Relaxed point defects in Hf2Al5 (Cmcm)

Each is one defect in a periodic cell, named by the atoms that it adds and removes. Nearby atoms may have rearranged, and its site needn't be the most stable one. Unless it was free, the lattice is the bulk crystal's, which may come from another functional.

One interstitial H atom (Al20HHf8), relaxed in r2SCAN with the lattice free:
29
Lattice="0 0 -8.0062 4.0493 -0.0004 12.0093 2.0263 -14.8567 0" pbc="T T T"
Hf 2.048 -13.646 -7.014
Al 2.04 -11.653 -5.022
Hf 2.028 -13.592 -3.011
Hf 2.044 -9.669 -3.011
Al 2.035 -5.338 -3.011
Al 4.056 -13.845 -1.023
Al 2.04 -11.653 -1
Al 2.04 -7.446 -1.009
Al 2.038 -3.2 -1.001
Al 4.055 -11.655 0.992
Hf 2.039 -9.658 0.992
Al 2.039 -5.332 0.992
Al 1.932 -1.045 0.992
Al 4.056 -13.845 3.007
Al 4.064 -9.532 2.991
Al 2.04 -7.446 2.994
Hf 4.06 -5.212 2.998
Al 2.038 -3.2 2.985
Al 4.073 -11.663 4.995
Al 4.063 -7.429 4.995
Al 4.042 -3.214 4.995
Al 2.099 -1.01 4.995
Al 4.064 -9.532 6.999
Hf 4.06 -5.212 6.993
Hf 4.062 -1.225 7.03
Al 4.06 -7.425 8.998
Al 4.072 -3.25 8.998
H 3.768 -0.652 8.998
Hf 4.062 -1.225 10.966
